Relaxed crystal structures

ScBeAsS (P3m1), relaxed in r2SCAN+rVV10:
{"group": "P3m1", "cell": {"a": 3.736, "c": 5.921}, "sites": [["Sc", "1a", 0, 0, 0], ["As", "1b", "1/3", "2/3", 0.2871], ["Be", "1c", "2/3", "1/3", 0.4146], ["S", "1c", "2/3", "1/3", 0.7662]]}

Sc4SeS5 (Pmmm), relaxed in r2SCAN+rVV10:
{"group": "Pmmm", "cell": {"a": 3.705, "b": 5.107, "c": 11.559}, "sites": [["Sc", "2q", 0, 0, 0.1673], ["Sc", "2t", 0.5, 0.5, 0.3434], ["Se", "1b", 0.5, 0, 0], ["S", "1g", 0, 0.5, 0.5], ["S", "2s", 0.5, 0, 0.3194], ["S", "2r", 0, 0.5, 0.1907]]}

BeSc2S4 (Fd-3m), relaxed in r2SCAN+rVV10:
{"group": "Fd-3m", "origin": 2, "cell": {"a": 10.175}, "sites": [["Be", "8a", 0.125, 0.125, 0.125], ["Sc", "16d", 0.5, 0.5, 0.5], ["S", "32e", 0.2482, 0.2482, 0.2482]]}

LiScS2 (P3m1), relaxed in r2SCAN+rVV10:
{"group": "P3m1", "cell": {"a": 3.72, "c": 6.448}, "sites": [["Sc", "1a", 0, 0, 0], ["S", "1b", "1/3", "2/3", 0.2391], ["Li", "1c", "2/3", "1/3", 0.4255], ["S", "1c", "2/3", "1/3", 0.7926]]}

LiScS2 (P63mc), relaxed in r2SCAN+rVV10:
{"group": "P6_3mc", "cell": {"a": 3.722, "c": 12.901}, "sites": [["Sc", "2b", "1/3", "2/3", 0], ["S", "2b", "1/3", "2/3", 0.6195], ["Li", "2a", 0, 0, 0.2128], ["S", "2a", 0, 0, 0.3965]]}
